Relaxed surfaces of In3Bi2Li3 (R-3m)

Miller indices refer to the conventional cell with roughly a = 4.7 Å, c = 67.0 Å. A slab's termination, or an adsorbate's site, needn't be the most stable one. Unless it was free, the lattice is the bulk crystal's, which may come from another functional.

A (0001) slab (4 Bi, 6 In and 6 Li atoms), relaxed in r2SCAN with the first 9 atoms held:
16
Lattice="4.7637 0 0 -2.3819 4.1255 0 0 0 34.7966" pbc="T T F"
In 2.382 1.375 12.462
In 0 0 13.096
Li 0 2.75 14.301
In 0 0 15.994
Bi 0 2.75 17.319
Li 2.382 1.375 18.328
Li 0 2.75 20.238
Bi 2.382 1.375 21.247
In 0 0 22.497
Li 0 0 7.562
Bi 0 2.75 8.167
In 2.382 1.375 9.571
Li 0 2.75 11.227
In 0 0 25.303
Bi 0 2.75 26.628
Li 2.382 1.375 27.307

A (0001) slab (8 Bi, 12 In and 12 Li atoms), relaxed in r2SCAN with the first 18 atoms held:
32
Lattice="4.7637 0 0 0 8.251 0 0 0 36.7065" pbc="T T F"
In 2.382 1.375 12.462
In 0 5.501 12.462
In 0 0 13.096
In 2.382 4.126 13.096
Li 0 2.75 14.301
Li 2.382 6.876 14.301
In 0 0 15.994
In 2.382 4.126 15.994
Bi 0 2.75 17.319
Bi 2.382 6.876 17.319
Li 2.382 1.375 18.328
Li 0 5.501 18.328
Li 0 2.75 20.238
Li 2.382 6.876 20.238
Bi 2.382 1.375 21.247
Bi 0 5.501 21.247
In 0 0 22.497
In 2.382 4.126 22.497
Bi 0 2.751 8.175
Bi 2.382 6.915 8.298
In 2.382 1.52 9.489
In 0 5.4 9.494
Li 0 8.225 9.809
Li 0 2.82 11.188
Li 2.382 6.759 11.231
In 0 6.436 24.817
Li 2.382 0.72 25.079
In 2.382 3.868 25.35
Bi 0 2.303 26.267
Bi 2.382 6.529 26.999
Li 0 4.822 27.509
Li 0 8.092 27.561

A (10-14) slab (12 Bi, 18 In and 18 Li atoms), relaxed in r2SCAN with the first 18 atoms held:
48
Lattice="4.7637 0 0 0 22.9164 0 0 0 26.4808" pbc="T T F"
Li 2.382 3.761 11.235
Li 2.382 15.195 11.241
Li 0 8.001 11.603
In 0 19.572 11.575
Bi 2.382 0.927 11.936
Bi 0 5.07 12.328
In 2.382 9.5 12.649
Li 0 2.237 13.028
In 0 13.259 13.136
In 2.382 6.687 13.345
Li 2.382 17.709 13.452
In 0 10.446 13.832
Bi 2.382 14.876 14.153
Bi 0 19.019 14.545
In 2.382 0.374 14.905
Li 2.382 11.945 14.878
Li 0 4.751 15.24
Li 0 16.185 15.246
Li 2.382 6.72 7.778
Bi 0 22.551 7.921
In 2.382 20.522 8.077
Bi 2.382 3.845 8.265
In 0 8.304 8.441
Li 2.382 0.93 8.806
In 0 5.459 9.292
In 2.382 12.118 9.48
Li 0 2.44 9.552
In 2.382 9.207 9.697
Li 0 16.744 9.684
Bi 0 13.83 10.14
Bi 2.382 18.177 10.375
Li 0 10.728 10.781
In 0 22.293 10.857
In 2.382 20.569 15.624
Li 2.382 9.217 15.699
Bi 0 1.769 16.106
Bi 2.382 6.116 16.341
Li 2.382 3.202 16.797
In 0 10.739 16.784
Li 2.382 17.505 16.928
In 0 7.828 17.001
In 2.382 14.486 17.188
Li 0 19.015 17.674
In 2.382 11.642 18.04
Bi 0 16.1 18.216
In 0 22.34 18.404
Bi 2.382 20.312 18.56
Li 0 13.226 18.703

A (10-17) slab (12 Bi, 18 In and 18 Li atoms), relaxed in r2SCAN with the first 16 atoms held:
48
Lattice="4.7637 0 0 -2.3819 24.2398 0 0 0 24.6102" pbc="T T F"
Li 0 6.628 11.016
Li 2.382 16.508 11.236
Li 2.382 2.385 11.353
In 0 12.067 11.659
In 2.382 22.253 11.747
In 2.382 8.279 11.8
Bi 0 17.98 12.097
Bi 0 3.857 12.215
Bi 2.382 13.829 12.395
Bi 0 23.946 12.513
In 0 9.408 12.81
In 2.382 19.673 12.863
In 2.382 5.62 12.951
Li 0 15.301 13.257
Li 0 1.179 13.374
Li 2.382 11.059 13.594
Li 2.382 4.956 7.271
In 0 6.611 7.695
Li 0 14.909 7.706
Li 0 0.933 7.788
Bi 2.382 16.385 8.146
In 2.382 10.398 8.317
Bi 2.382 2.296 8.394
Bi 0 12.178 8.611
In 0 20.598 8.672
Bi 2.382 22.362 8.719
In 2.382 7.561 8.948
In 0 17.808 9.129
In 0 4.033 9.169
Li 2.382 13.783 9.537
Li 0 23.96 9.641
Li 0 9.211 9.768
Li 2.382 8.476 14.843
Li 0 17.967 14.969
Li 0 3.903 15.073
In 2.382 13.654 15.441
In 0 24.118 15.481
In 0 10.126 15.662
Bi 2.382 19.564 15.891
In 0 21.328 15.938
Bi 2.382 5.509 16
Bi 0 15.39 16.217
In 0 7.289 16.293
Bi 0 1.302 16.464
Li 2.382 16.754 16.822
Li 2.382 2.778 16.904
In 2.382 11.076 16.915
Li 0 12.73 17.339

A (10-11) slab (12 Bi, 18 In and 18 Li atoms), relaxed in r2SCAN with the first 18 atoms held:
48
Lattice="4.7637 0 0 -2.3819 22.2889 0 0 0 26.6395" pbc="T T F"
In 0 1.403 11.174
In 2.382 20.886 11.348
In 2.382 14.396 11.749
In 2.382 11.504 11.928
Li 2.382 5.648 12.29
Bi 2.382 2.735 12.47
Li 0 18.716 12.86
Bi 0 15.803 13.04
Li 0 12.791 13.226
Li 0 9.753 13.414
Bi 0 6.74 13.6
Li 0 3.827 13.78
Bi 2.382 19.809 14.17
Li 2.382 16.895 14.35
In 2.382 11.04 14.712
In 2.382 8.148 14.891
In 2.382 1.657 15.292
In 0 21.141 15.465
In 0 10.875 7.366
In 0 13.75 8.043
In 2.382 0.218 8.18
Bi 0 2.216 8.329
Bi 2.382 15.465 8.888
Li 2.382 18.383 8.976
Li 2.382 9.291 9.177
Li 2.382 12.403 9.202
Li 2.382 3.42 9.406
Bi 2.382 6.401 9.403
Bi 0 19.757 9.895
Li 0 16.583 10.233
Li 0 4.802 10.404
In 0 10.815 10.418
In 0 7.82 10.715
In 0 14.724 15.924
In 0 11.729 16.221
Li 0 17.741 16.236
Li 0 5.96 16.406
Bi 0 2.787 16.744
Bi 2.382 16.143 17.237
Li 2.382 19.123 17.234
Li 2.382 10.14 17.438
Li 2.382 13.252 17.463
Li 2.382 4.16 17.664
Bi 2.382 7.078 17.751
Bi 0 20.327 18.31
In 0 0.036 18.46
In 0 8.793 18.597
In 0 11.669 19.273
